Relaxed surfaces of Y2WO6 (P212121)

Miller indices refer to the conventional cell with roughly a = 5.2 Å, b = 9.0 Å, c = 9.9 Å. A slab's termination, or an adsorbate's site, needn't be the most stable one. Unless it was free, the lattice is the bulk crystal's, which may come from another functional.

A (010) slab (48 O, 8 W and 16 Y atoms), relaxed in r2SCAN:
72
Lattice="5.2121 0 0 0 9.8984 0 0 0 32.8179" pbc="T T F"
O 1.833 2.869 8.15
O 4.756 5.432 8.119
O 1.794 6.579 8.338
O 3.642 0.69 8.64
O 1.126 0.282 8.833
Y 2.846 4.673 8.813
Y 2.512 8.57 8.976
O 4.579 7.991 9.201
W 2.317 1.676 9.406
W 0.245 6.39 9.492
O 3.483 2.99 10.152
O 1.287 5.05 10.458
O 4.037 5.718 10.628
Y 5.09 9.836 10.607
O 1.33 7.656 10.669
O 0.984 1.933 10.834
O 2.912 0.122 10.925
Y 5.023 3.666 11.64
Y 2.412 6.252 12.202
O 0.385 9.628 12.754
O 3.635 2.313 12.895
O 3.528 8.104 12.941
Y 2.5 0.327 13.123
O 1.413 4.286 13.141
O 3.896 4.881 13.331
O 0.868 6.968 13.678
W 4.983 8.398 14.127
W 2.806 3.418 14.19
O 1.686 2 14.546
O 3.895 9.84 14.959
Y 0.102 5.286 15.078
O 1.186 9.21 15.178
O 4.26 3.163 15.392
O 4.207 7.293 15.431
O 2.176 4.633 15.56
Y 0.183 1.262 16.116
Y 2.789 8.636 16.701
O 4.782 5.265 17.258
O 1.601 2.606 17.387
O 1.654 6.735 17.426
O 3.793 0.689 17.64
Y 2.708 4.612 17.74
O 1.289 0.058 17.859
O 4.293 7.898 18.272
W 0.2 6.48 18.628
W 2.377 1.501 18.691
O 3.474 2.931 19.14
O 1.29 5.018 19.487
O 4.019 5.612 19.677
Y 5.106 9.571 19.695
O 0.922 1.794 19.876
O 1.029 7.585 19.923
O 2.991 0.271 20.064
Y 5.018 3.647 20.615
Y 2.417 6.232 21.178
O 0.306 9.776 21.893
O 3.59 7.965 21.984
O 3.936 2.242 22.149
Y 2.484 0.063 22.211
O 1.431 4.181 22.19
O 3.894 4.848 22.36
O 0.877 6.908 22.666
W 2.851 3.509 23.326
W 4.923 8.222 23.411
O 1.973 1.907 23.617
Y 5.118 1.329 23.842
Y 0.24 5.225 24.005
O 3.732 9.617 23.985
O 1.036 9.209 24.178
O 4.4 3.32 24.48
O 2.15 4.467 24.699
O 4.439 7.03 24.668

A (120) slab (72 O, 12 W and 24 Y atoms), relaxed in r2SCAN with the first 40 atoms held:
108
Lattice="9.8984 0 0 0 13.7938 0 0 0 25.6642" pbc="T T F"
O 5.264 8.587 11.046
O 2.016 4.512 11.063
O 6.966 3.358 11.187
O 0.315 13.078 11.204
O 9.583 2.363 11.63
O 0.064 10.319 11.75
W 1.513 11.697 11.813
O 4.279 3.342 11.963
Y 3.683 1.144 12.058
W 3.436 5.101 12.074
O 3.166 6.97 12.124
O 7.302 6.959 12.084
O 5.62 13.546 12.126
O 9.835 6.449 12.236
Y 1.266 8.336 12.314
O 2.596 10.242 12.275
O 6.732 10.283 12.28
O 2.933 12.781 12.252
Y 0.343 4.24 12.617
Y 4.606 11.282 12.743
Y 9.555 0.528 12.921
Y 5.293 7.57 13.047
O 1.783 1.527 13.384
O 7.546 1.568 13.389
Y 6.215 3.473 13.35
O 4.885 5.36 13.429
O 7.882 12.822 13.412
O 8.116 4.84 13.54
O 0.67 12.057 13.538
O 2.353 4.851 13.58
W 8.386 6.708 13.59
Y 8.632 10.665 13.606
O 9.228 8.467 13.702
W 6.462 0.112 13.851
O 5.013 1.49 13.915
O 4.634 9.446 14.034
O 2.016 8.451 14.477
O 5.264 12.526 14.46
O 0.315 3.223 14.618
O 6.966 7.297 14.601
O 0.48 9.002 7.543
O 2.135 0.559 7.638
O 9.606 12.296 8.242
O 3.623 2.833 8.344
O 2.637 6.34 8.414
O 0.112 6.405 8.49
W 1.404 7.827 8.506
O 3.011 8.869 8.508
O 4.478 13.239 8.468
W 3.448 1.048 8.73
O 7.296 3.149 8.678
O 5.595 9.634 8.765
O 0.077 2.568 8.885
Y 3.764 10.969 8.853
Y 1.191 4.517 9.02
O 6.45 6.137 9.037
Y 0.326 0.229 9.128
Y 4.68 7.331 9.238
Y 9.578 10.558 9.306
Y 5.412 3.705 9.675
O 1.86 11.388 9.942
O 7.515 11.442 9.916
O 8.111 0.888 9.971
W 8.433 2.774 10.044
Y 8.236 6.559 10.036
O 7.956 8.868 9.96
Y 6.262 13.355 10.029
O 4.957 1.41 10.058
O 0.911 8.345 10.135
O 2.375 0.925 10.18
O 9.236 4.563 10.298
W 6.517 9.914 10.396
O 4.402 5.495 10.481
O 4.997 11.392 10.534
O 0.048 0.417 15.13
O 9.351 6.314 15.184
W 1.568 1.895 15.269
O 4.287 7.246 15.366
O 5.86 3.465 15.529
O 7.324 10.884 15.484
Y 3.287 5.251 15.628
W 3.483 9.035 15.62
O 0.007 10.399 15.606
Y 1.313 12.248 15.635
O 2.566 0.367 15.749
O 6.809 0.421 15.722
O 3.007 2.941 15.704
O 3.161 10.922 15.693
Y 0.463 8.105 15.99
Y 4.629 1.251 16.358
Y 9.629 4.478 16.426
Y 5.276 11.58 16.536
O 1.5 5.672 16.627
Y 6.14 7.292 16.645
Y 8.713 0.84 16.811
O 5.027 9.242 16.779
O 0.646 2.175 16.899
W 8.397 10.761 16.934
O 2.347 8.66 16.986
O 7.96 2.94 17.156
W 6.353 3.982 17.158
O 5.061 5.404 17.175
O 9.427 12.364 17.196
O 7.586 5.47 17.25
O 8.572 8.976 17.32
O 4.656 13.307 17.422
O 7.084 11.251 18.026
O 5.429 2.807 18.121

A (112) slab (96 O, 16 W and 32 Y atoms), relaxed in r2SCAN with the first 54 atoms held:
144
Lattice="10.4292 0 0 5.2097 13.3979 0 0 0 28.7032" pbc="T T F"
O 7.003 6.05 11.849
O 3.971 8.381 12.192
O 6.56 1.752 12.305
W 9.068 10.434 12.281
O 4.974 3.92 12.478
Y 5.728 9.83 12.577
O 8.949 0.375 12.725
Y 4.901 6.253 12.741
Y 12.187 8.437 12.734
O 9.948 12.002 12.669
O 3.775 1.676 12.761
Y 12.05 12.908 12.788
Y 8.618 2.718 13.03
Y 8.58 7.305 12.957
O 7.542 11.208 13.04
O 12.45 10.67 13.268
O 1.004 0.26 13.378
O 10.737 6.908 13.433
W 11.596 5.188 13.542
O 2.793 6.269 13.607
W 5.279 2.478 13.659
O 1.897 3.483 13.803
O 9.847 4.544 13.847
O 6.239 7.947 13.757
O 9.373 9.39 13.825
Y 8.371 13.22 13.816
O 4.499 10.811 14.321
O 5.503 0.677 14.382
O 6.805 3.305 14.36
O 7.967 6.424 14.9
O 12.953 8.744 14.881
O 5.182 5.977 15.017
W 13.179 10.566 14.99
O 12.98 12.557 14.958
Y 15.193 13.102 14.964
O 9.218 1.87 15.073
O 4.398 3.008 15.184
O 11.795 5.338 15.527
W 6.463 7.391 15.616
O 9.164 12.107 15.64
O 2.369 0.878 15.813
Y 3.123 6.787 15.912
O 7.343 8.959 16.004
Y 2.296 3.21 16.076
Y 9.582 5.395 16.07
Y 9.445 9.866 16.124
O 11.553 10.73 16.06
O 6.38 12.031 16.096
Y 5.975 4.262 16.292
O 4.937 8.165 16.376
Y 11.223 13.073 16.365
O 9.845 7.627 16.604
O 14.038 10.615 16.713
O 8.133 3.866 16.769
O 4.239 3.702 7.497
O 2.569 1.517 8.052
O 13.267 12.522 8.14
O 2.489 5.206 8.433
O 4.15 7.865 8.373
O 10.587 12.071 8.368
W 2.829 3.237 8.52
Y 4.722 5.753 8.489
O 9.563 8.867 8.674
O 6.74 11.411 8.749
O 9.18 4.862 9.037
O 7.41 1.565 9.131
W 11.879 13.192 9.095
O 7.189 7.021 9.215
Y 8.365 12.922 9.248
Y 4.609 11.509 9.294
O 11.508 3.362 9.384
O 6.348 4.618 9.395
Y 7.637 9.359 9.389
Y 11.003 10.019 9.519
Y 9.382 2.639 9.615
O 13.359 9.943 9.628
O 5.067 0.772 9.718
Y 11.181 5.789 9.747
O 9.91 0.346 9.899
O 3.686 3.184 10.108
W 3.785 8.301 10.097
W 7.828 5.635 10.185
O 5.369 9.378 10.269
Y 5.924 2.737 10.444
O 12.38 7.726 10.425
O 8.94 11.039 10.411
O 4.343 6.48 10.497
O 12.248 12.347 10.628
O 1.924 0.45 10.988
O 9.35 6.463 10.973
O 8.074 3.667 11.054
O 5.108 11.78 11.508
O 10.379 2.209 11.65
O 10.576 9.453 11.601
W 0.139 0.201 11.652
Y 2.147 2.718 11.703
O 11.808 4.907 11.705
O 7.779 9.052 11.653
W 8.923 2.133 16.898
O 10.643 3.212 16.937
W 7.878 12.843 17.01
O 3.681 4.916 17.101
O 6.791 6.305 17.15
Y 5.739 10.126 17.111
O 9.672 0.419 17.202
O 7.176 1.528 17.153
O 4.172 0.323 17.718
O 12.37 7.718 17.746
O 8.076 10.985 17.68
Y 12.489 10.037 18.147
O 2.669 2.904 18.3
O 10.297 9.55 18.276
O 5.584 3.68 18.374
O 10.206 5.699 18.352
O 11.757 12.138 18.412
W 10.419 7.526 18.476
O 6.932 13.21 18.54
O 9.165 2.381 18.851
W 3.886 4.377 19.022
O 6.435 9.252 19.034
O 3.898 9.308 19.098
Y 11.083 3.6 19.153
Y 7.063 6.219 19.355
O 8.765 7.768 19.36
Y 10.01 0.324 19.497
O 4.795 6 19.536
O 2.316 5.245 19.6
Y 8.565 10.155 19.646
Y 3.232 1.161 19.731
Y 7.017 2.544 19.65
Y 3.105 7.423 19.938
O 11.378 7.844 20.031
O 7.804 0.39 20.099
O 9.516 12.18 20.085
W 11.363 12.744 20.121
O 7.64 4.488 20.219
O 1.069 1.745 20.253
O 4.808 11.556 20.26
O 3.991 3.268 20.418
O 5.411 1.067 20.456
W 5.354 9.845 20.468
O 11.9 11.543 21.241
O 6.935 10.128 21.297
O 4.517 8.586 21.447

A (102) slab (72 O, 12 W and 24 Y atoms), relaxed in r2SCAN with the first 42 atoms held:
108
Lattice="9.0334 0 0 0 14.3751 0 0 0 26.2237" pbc="T T F"
Y 8.105 4.759 11.002
O 8.012 13.447 10.975
O 1.411 12.654 11.239
O 5.927 4.386 11.396
Y 3.589 12.28 11.633
O 3.496 3.592 11.66
O 5.538 10.635 11.797
O 5.772 7.713 11.915
W 4.47 9.038 12.152
O 8.226 11.228 12.246
O 3.261 0.081 12.337
Y 1.984 2.023 12.328
O 0.807 4.01 12.276
O 8.609 8.177 12.275
Y 2.533 5.656 12.37
O 5.749 1.111 12.481
O 3.106 10.33 12.576
W 0.047 13.011 12.552
O 0.425 0.416 12.819
Y 0.928 9.918 12.929
O 3.284 7.804 12.951
Y 5.445 3.342 13.295
O 7.801 5.456 13.272
O 4.941 12.844 13.405
O 7.623 2.93 13.647
W 4.564 0.249 13.672
O 1.233 12.149 13.742
O 4.092 5.083 13.949
Y 7.05 7.604 13.854
O 5.324 9.25 13.948
Y 6.501 11.237 13.895
O 7.778 13.179 13.886
O 3.709 2.032 13.977
W 8.987 4.222 14.072
O 1.255 5.547 14.309
O 1.021 2.625 14.426
Y 8.105 0.98 14.591
O 8.012 9.668 14.564
O 1.411 8.874 14.828
O 5.927 0.606 14.985
Y 3.589 8.501 15.222
O 3.496 14.188 15.249
O 4.794 12.042 7.12
O 1.236 2.148 7.523
O 2.617 13.921 8.176
O 5.058 0.262 8.275
Y 3.305 1.733 8.338
O 3.455 7.549 8.318
W 4.219 12.952 8.455
O 8.301 0.749 8.677
O 0.725 7.869 8.739
O 3.161 3.927 8.776
O 8.646 11.654 8.802
O 5.61 5.079 8.913
Y 2.038 5.977 8.915
O 0.266 4.163 9.039
Y 2.413 9.372 8.963
W 0.271 2.315 9.05
Y 0.653 13.301 9.24
O 3.157 11.628 9.348
Y 5.373 7.246 9.624
O 4.953 2.333 9.765
O 7.398 9.102 9.858
O 7.547 6.627 10.03
O 1.659 1.65 10.06
W 4.593 4.145 10.071
O 5.325 12.869 10.053
Y 6.519 0.73 10.174
O 4.096 9.001 10.344
Y 7.159 11.295 10.269
O 7.922 2.504 10.411
W 8.788 8.016 10.392
O 3.721 5.907 10.477
O 1.117 9.394 10.707
O 0.958 6.364 10.833
O 5.475 6.896 15.391
O 5.633 3.866 15.517
O 8.238 7.353 15.747
W 4.271 5.244 15.832
O 3.405 10.756 15.813
O 8.612 4.259 15.88
Y 2.643 1.966 15.955
Y 2.002 12.53 16.049
O 0.809 0.391 16.171
O 3.03 6.633 16.194
W 0.077 9.115 16.152
O 6.175 11.61 16.164
O 2.882 4.158 16.366
O 0.436 10.927 16.459
Y 0.857 6.014 16.599
O 7.673 1.632 16.876
Y 5.17 14.334 16.983
O 4.783 9.097 17.185
W 4.788 10.945 17.173
Y 6.929 3.888 17.261
Y 6.555 7.283 17.309
O 1.093 8.181 17.311
O 4.129 1.606 17.422
O 7.678 9.333 17.448
O 5.242 5.392 17.484
O 3.784 12.511 17.547
W 8.736 0.308 17.769
O 7.971 5.711 17.905
Y 7.822 11.527 17.886
O 0.542 12.998 17.949
O 7.133 13.714 18.048
O 5.753 11.112 18.7
O 0.278 1.218 19.104

A (101) slab (72 O, 12 W and 24 Y atoms), relaxed in r2SCAN:
108
Lattice="9.0334 0 0 0 11.1868 0 0 0 29.0386" pbc="T T F"
O 0.84 9.31 7.717
O 7.685 3.986 8.135
O 7.296 10.707 8.174
O 1.251 3.63 8.324
Y 7.494 1.704 8.413
Y 1.932 7.633 8.629
O 5.65 6.932 8.672
O 0.478 0.627 8.768
O 4.238 10.911 8.837
O 3.201 5.817 8.911
Y 5.679 9.2 8.938
O 0.329 6.186 9.105
W 8.918 10.071 9.079
Y 3.096 3.668 9.444
W 8.95 4.384 9.356
O 7.685 8.641 9.402
O 5.655 1.875 9.617
O 3.737 8.213 9.813
O 8.306 2.605 10.145
W 4.654 6.383 10.071
O 1.051 8.813 10.194
W 4.496 0.501 10.445
O 3.017 1.714 10.354
O 4.981 4.569 10.352
O 5.777 10.314 10.813
O 1.468 4.016 10.869
O 7.898 4.981 10.859
Y 8.196 7.19 10.912
O 8.65 10.813 10.898
Y 0.89 1.443 11.051
O 5.982 7.057 11.262
Y 6.521 3.216 11.481
O 3.519 6.449 11.712
O 3.308 10.795 11.674
Y 2.6 8.627 11.849
O 5.334 1.339 12.091
O 0.906 6.997 12.291
Y 7.124 10.86 12.584
O 8.034 1.85 12.665
O 7.827 8.653 12.8
Y 2.027 5.111 12.873
O 1.454 1.179 13.187
O 5.776 4.328 13.323
Y 5.502 6.67 13.415
O 3.321 3.262 13.507
O 4.171 8.545 13.464
Y 3.672 0.974 13.594
O 1.314 9.114 13.715
O 0.482 3.736 13.917
O 7.694 6.373 13.86
W 0.024 7.758 13.927
W 0.069 1.971 14.282
O 5.567 10.701 14.26
O 3.734 5.673 14.443
O 8.251 0.18 14.596
W 4.586 3.882 14.757
O 1.05 6.338 14.779
O 4.999 2.116 15.121
W 4.541 9.282 15.111
O 3.177 10.666 15.179
O 5.831 7.926 15.324
Y 8.189 4.879 15.445
O 7.838 2.59 15.532
O 8.688 8.495 15.574
Y 0.986 10.369 15.624
O 1.259 1.524 15.716
O 5.971 4.673 15.851
Y 6.544 0.742 16.166
O 3.31 8.386 16.239
O 3.517 4.002 16.374
Y 2.607 6.179 16.455
O 5.422 10.042 16.747
O 0.818 4.514 16.947
Y 7.117 8.412 17.19
O 8.036 10.591 17.326
O 7.824 6.244 17.365
Y 2.004 2.637 17.558
O 1.465 9.982 17.777
Y 5.407 4.41 17.987
O 4.133 6.226 18.141
Y 3.679 9.849 18.126
O 3.381 0.872 18.18
O 5.985 1.836 18.17
O 1.261 6.725 18.225
W 9.013 5.352 18.594
O 0.464 1.283 18.687
O 7.534 4.139 18.684
O 5.567 8.227 18.845
O 3.789 3.248 18.894
W 0.137 10.656 18.968
O 8.254 8.827 19.226
O 1.138 3.977 19.421
Y 7.613 2.185 19.594
O 3.168 8.398 19.636
W 4.434 1.468 19.683
O 4.846 10.853 19.933
W 4.401 6.968 19.96
O 7.718 0.036 20.127
Y 1.162 7.84 20.1
O 8.754 6.129 20.201
O 4.994 5.225 20.27
Y 6.449 9.407 20.41
O 1.133 10.107 20.367
Y 2.978 4.148 20.625
O 5.768 2.223 20.715
O 3.168 1.866 20.903
O 2.779 6.332 20.864
O 5.357 7.73 21.322

A (001) slab (48 O, 8 W and 16 Y atoms), relaxed in r2SCAN:
72
Lattice="5.2121 0 0 0 9.0334 0 0 0 35.3406" pbc="T T F"
O 5.138 4.95 7.137
O 1.145 8.556 8.257
W 5.171 4.325 8.733
O 1.329 3.097 8.765
O 4.085 2.837 9.092
Y 2.354 7.164 9.154
Y 0.241 0.934 9.428
O 3.847 5.409 9.643
O 1.119 5.351 9.945
O 3.947 8.359 10.249
O 1.988 1.383 10.635
Y 2.584 3.576 10.554
O 1.544 7.866 11.074
Y 5.008 6.562 11.548
W 2.879 0.168 11.765
O 4.19 1.477 11.968
O 3.487 4.96 12.238
O 1.497 3.351 12.552
O 3.746 7.917 12.866
O 1.744 0.495 13.199
O 0.925 5.809 13.41
W 2.385 4.601 13.671
Y 0.19 2.022 13.903
O 3.777 3.528 14.501
O 3.033 5.98 14.845
Y 2.518 8.162 14.841
O 1.298 3.741 15.12
O 3.933 0.864 15.269
Y 5.103 5.501 15.531
O 0.449 7.668 15.508
O 1.209 1.061 15.875
Y 2.793 2.575 16.468
W 5.018 9.032 16.714
O 3.572 7.82 16.974
O 4.291 4.14 17.197
O 1.016 5.807 17.526
O 4.196 1.29 17.814
O 0.921 8.657 18.144
O 1.64 3.303 18.366
W 0.195 4.515 18.626
Y 2.419 7.092 18.873
O 4.003 5.578 19.466
Y 0.109 0.985 19.81
O 4.763 3.152 19.832
O 1.279 5.38 20.072
O 3.914 8.258 20.22
O 2.179 1.463 20.495
Y 2.695 3.646 20.499
O 1.435 8.045 20.839
Y 5.022 6.539 21.438
W 2.828 0.085 21.67
O 4.287 1.293 21.93
O 3.468 5.012 22.141
O 1.466 3.4 22.475
O 3.715 7.868 22.788
O 1.725 0.443 23.103
O 1.022 5.993 23.372
W 2.333 4.685 23.576
Y 0.204 2.046 23.792
O 3.669 3.349 24.266
O 3.225 5.9 24.706
Y 2.628 8.093 24.787
O 1.265 3.843 25.092
O 4.093 0.835 25.396
O 1.365 0.892 25.698
Y 4.972 5.451 25.913
Y 2.859 2.647 26.186
O 1.127 7.354 26.249
O 3.883 7.613 26.575
W 0.041 8.841 26.608
O 4.067 4.04 27.083
O 0.074 0.433 28.203

A (120) slab (72 O, 12 W and 24 Y atoms), relaxed in r2SCAN with the first 44 atoms held:
108
Lattice="9.8984 0 0 0 13.7938 0 0 0 27.8501" pbc="T T F"
O 5.013 1.49 11.594
O 4.634 9.446 11.714
O 5.264 12.526 12.139
O 2.016 8.451 12.156
O 0.315 3.223 12.297
O 6.966 7.297 12.28
O 9.583 6.302 12.723
O 0.064 0.464 12.842
W 1.513 1.842 12.906
O 4.279 7.281 13.056
O 5.62 3.691 13.219
Y 3.683 5.083 13.151
W 3.436 9.04 13.167
O 3.166 10.909 13.217
O 7.302 10.897 13.177
O 2.933 2.926 13.345
O 9.835 10.388 13.329
O 2.596 0.387 13.368
O 6.732 0.428 13.373
Y 1.266 12.275 13.407
Y 0.343 8.178 13.71
Y 4.606 1.427 13.836
Y 9.555 4.467 14.014
Y 5.293 11.509 14.14
Y 6.215 7.412 14.443
O 7.882 2.967 14.505
O 1.783 5.465 14.477
O 7.546 5.506 14.482
O 4.885 9.299 14.521
O 0.67 2.202 14.631
O 8.116 8.778 14.633
Y 8.632 0.81 14.699
O 2.353 8.79 14.673
W 8.386 10.647 14.683
O 9.228 12.406 14.795
W 6.462 4.051 14.944
O 5.013 5.429 15.008
O 4.634 13.385 15.127
O 5.264 2.671 15.553
O 2.016 12.39 15.57
O 0.315 7.162 15.711
O 6.966 11.236 15.694
O 9.583 10.241 16.136
O 0.064 4.403 16.256
O 1.789 11.339 7.373
O 4.605 5.489 8.233
O 2.021 4.425 8.836
O 0.216 13.066 8.806
W 1.343 11.622 8.992
O 0.091 10.248 9.386
W 3.577 5.041 9.543
O 4.38 3.227 9.716
O 2.784 12.852 9.659
O 7.229 7.395 9.796
O 2.616 10.254 9.8
Y 3.67 1.142 9.927
O 0.02 6.575 9.937
O 3.226 6.995 9.85
O 5.455 13.492 9.877
Y 1.394 8.355 10.042
Y 0.582 4.558 10.527
Y 9.627 0.255 10.65
Y 4.201 11.481 10.56
Y 5.226 7.47 10.817
O 7.578 1.503 10.856
O 1.717 1.539 10.998
O 8.072 4.936 10.964
O 7.819 12.694 11.039
Y 6.208 3.501 11.071
O 4.985 5.324 11.077
W 8.358 6.831 11.095
Y 8.878 10.69 11.338
O 0.634 12.101 11.292
O 2.446 4.941 11.358
O 9.272 8.523 11.44
W 6.457 0.078 11.463
W 1.508 5.815 16.387
O 4.323 11.164 16.411
O 7.395 0.952 16.492
Y 3.929 8.997 16.512
O 5.583 7.587 16.558
O 0.036 0.57 16.773
Y 1.258 2.393 16.779
O 2.87 6.993 16.811
W 3.409 12.856 16.755
O 3.123 0.958 16.886
O 6.666 4.355 16.852
O 2.629 4.39 16.994
Y 0.277 12.217 17.033
Y 4.678 5.639 17.201
Y 5.531 1.336 17.323
Y 9.151 8.206 17.29
Y 6.343 11.333 17.809
Y 8.62 4.751 17.924
O 4.969 13.112 17.913
O 0.505 6.196 17.973
O 7.566 9.433 18.05
O 8.175 12.692 18
O 9.33 2.666 18.134
O 2.28 12.293 18.055
O 7.733 6.835 18.191
W 8.526 0.852 18.307
O 5.04 9.439 18.464
W 6.292 8.066 18.858
O 6.97 1.468 19.014
O 5.166 6.621 19.044
O 9.554 0.404 19.617
O 6.738 8.348 20.477

A (112) slab (144 O, 24 W and 48 Y atoms), relaxed in r2SCAN with the first 71 atoms held:
216
Lattice="10.4292 0 0 5.2097 13.3979 0 0 0 35.374" pbc="T T F"
O 5.503 0.677 14.382
O 7.967 6.424 14.9
O 12.953 8.744 14.881
O 5.182 5.977 15.017
W 13.179 10.566 14.99
O 12.98 12.557 14.958
Y 15.193 13.102 14.964
O 9.218 1.87 15.073
O 4.398 3.008 15.184
O 11.795 5.338 15.527
W 6.463 7.391 15.616
O 9.164 12.107 15.64
O 2.369 0.878 15.813
Y 3.123 6.787 15.912
O 7.343 8.959 16.004
Y 2.296 3.21 16.076
Y 9.582 5.395 16.07
Y 9.445 9.866 16.124
O 11.553 10.73 16.06
O 6.38 12.031 16.096
Y 5.975 4.262 16.292
O 4.937 8.165 16.376
Y 11.223 13.073 16.365
O 9.845 7.627 16.604
O 14.038 10.615 16.713
O 8.133 3.866 16.769
W 8.992 2.145 16.878
O 10.617 3.226 16.943
W 7.883 12.833 16.994
O 9.721 0.441 17.138
O 3.634 4.905 17.092
O 7.242 1.502 17.183
O 6.768 6.348 17.16
Y 5.766 10.177 17.151
O 4.2 0.263 17.695
O 12.324 7.769 17.656
O 8.108 11.033 17.718
O 5.362 3.381 18.235
O 10.348 5.702 18.216
W 10.574 7.524 18.325
O 10.375 9.514 18.293
Y 12.588 10.06 18.3
O 2.577 2.934 18.352
O 11.822 12.225 18.408
O 7.003 13.363 18.52
O 9.191 2.296 18.862
W 3.858 4.349 18.951
O 6.56 9.065 18.976
O 4.974 11.233 19.149
Y 10.948 3.745 19.248
O 4.739 5.917 19.339
Y 10.121 0.168 19.412
Y 6.978 2.352 19.405
O 8.949 7.688 19.396
O 3.775 8.989 19.431
Y 6.84 6.824 19.459
Y 3.371 1.22 19.627
O 2.332 5.123 19.711
Y 8.618 10.031 19.7
O 7.24 4.585 19.939
O 11.433 7.573 20.048
O 5.528 0.823 20.104
W 11.596 12.501 20.213
O 8.013 0.184 20.278
W 5.279 9.791 20.329
O 1.029 1.862 20.427
O 4.163 3.306 20.496
Y 3.161 7.135 20.487
O 12.326 10.796 20.474
O 9.847 11.857 20.518
O 9.719 4.726 20.992
O 4.238 3.679 7.494
O 2.558 1.508 8.052
O 13.281 12.536 8.151
O 4.134 7.845 8.287
O 2.488 5.19 8.413
Y 4.716 5.738 8.447
O 10.609 12.044 8.404
W 2.831 3.222 8.526
O 9.557 8.873 8.663
O 6.769 11.425 8.73
O 9.183 4.838 8.977
O 7.421 1.554 9.15
O 7.194 7.005 9.142
W 11.895 13.173 9.127
Y 4.636 11.53 9.262
Y 8.376 12.929 9.265
O 11.515 3.363 9.399
O 6.344 4.59 9.351
Y 7.639 9.376 9.373
Y 11.001 9.994 9.533
O 13.36 9.961 9.533
Y 9.396 2.607 9.613
O 5.078 0.77 9.713
Y 11.189 5.776 9.73
O 9.932 0.351 9.889
W 3.769 8.328 9.997
O 3.692 3.167 10.112
W 7.832 5.61 10.091
O 5.371 9.378 10.17
O 12.356 7.753 10.346
Y 5.942 2.713 10.438
O 4.332 6.496 10.445
O 8.948 11.044 10.437
O 12.262 12.357 10.67
O 9.334 6.444 10.921
O 1.931 0.462 10.981
O 8.079 3.656 11.027
O 5.131 11.775 11.475
O 7.764 9.059 11.64
O 10.56 9.437 11.626
W 0.14 0.198 11.656
O 10.367 2.21 11.653
Y 2.136 2.711 11.713
O 11.808 4.915 11.704
O 6.98 6.002 11.758
O 3.936 8.455 12.049
O 6.594 1.729 12.338
W 9.07 10.444 12.303
O 4.952 3.914 12.462
Y 5.715 9.825 12.535
O 8.972 0.348 12.723
Y 4.923 6.262 12.65
Y 12.219 8.43 12.698
O 9.975 11.999 12.717
O 3.777 1.661 12.765
Y 8.512 7.277 12.878
Y 12.054 12.907 12.88
Y 8.603 2.777 13.036
O 7.521 11.236 13.029
O 12.46 10.66 13.256
O 1.022 0.286 13.364
O 10.712 6.907 13.383
W 11.592 5.222 13.537
W 5.279 2.501 13.644
O 2.79 6.293 13.578
O 6.227 7.947 13.719
O 1.886 3.486 13.803
O 9.839 4.554 13.849
Y 8.386 13.216 13.824
O 9.321 9.387 13.85
O 4.511 10.821 14.309
O 6.81 3.336 14.362
O 5.489 7.974 21.048
O 6.812 10.624 21.028
O 2.843 0.405 21.605
O 7.749 2.677 21.603
W 7.98 4.512 21.64
O 7.736 6.495 21.627
Y 9.99 7.07 21.706
O 5.224 13.246 21.666
O 9.21 9.212 21.796
O 4.4 10.268 21.887
O 11.818 12.647 22.23
W 1.259 1.252 22.268
O 3.931 6.026 22.33
O 12.677 8.164 22.49
Y 8.294 0.705 22.682
O 2.091 2.86 22.697
O 6.315 4.62 22.744
Y 12.724 10.501 22.746
Y 4.213 3.712 22.833
O 11.538 5.896 22.792
Y 9.667 12.785 22.834
O 10.13 2.031 23.048
Y 5.946 7.006 23.046
Y 5.971 11.526 22.982
O 4.75 1.552 23.44
O 8.826 4.722 23.374
O 8.17 11.277 23.43
W 8.886 9.516 23.605
W 2.615 6.722 23.682
O 10.653 10.558 23.657
O 1.58 0.204 23.808
Y 10.886 3.988 23.801
O 7.121 8.945 23.802
O 14.161 12.215 23.787
O 9.642 7.795 23.914
O 2.904 4.894 24.35
O 4.107 7.668 24.368
O 7.22 1.663 24.553
Y 7.284 3.996 24.777
O 13.131 10.242 24.983
O 5.105 3.456 25.099
O 6.504 6.085 25.083
O 5.714 11.178 25.141
O 10.191 13.017 25.139
O 12.128 7.077 25.236
W 5.181 1.456 25.341
O 9.124 9.744 25.555
O 9.152 3.322 25.743
O 11.663 3.297 25.747
W 14.329 11.716 25.714
Y 11.092 10.93 25.848
Y 7.046 13.385 26.028
O 3.503 1.67 26.123
Y 9.991 7.661 26.175
O 12.784 12.573 26.301
O 15.224 13.364 26.255
Y 3.321 4.123 26.366
Y 13.653 8.458 26.397
Y 6.995 9.874 26.438
Y 8.357 1.402 26.612
O 4.269 6.143 26.763
W 6.134 6.666 26.803
O 7.779 7.707 26.787
O 6.165 1.654 26.863
O 11.501 9.066 26.915
O 9.984 5.552 27.036
O 14.473 10.573 27.075
O 7.662 11.767 27.068
W 10.56 3.852 27.18
O 5.393 8.381 27.168
O 6.652 5.44 27.902
O 1.704 4.12 28.025
O 9.697 2.59 28.128
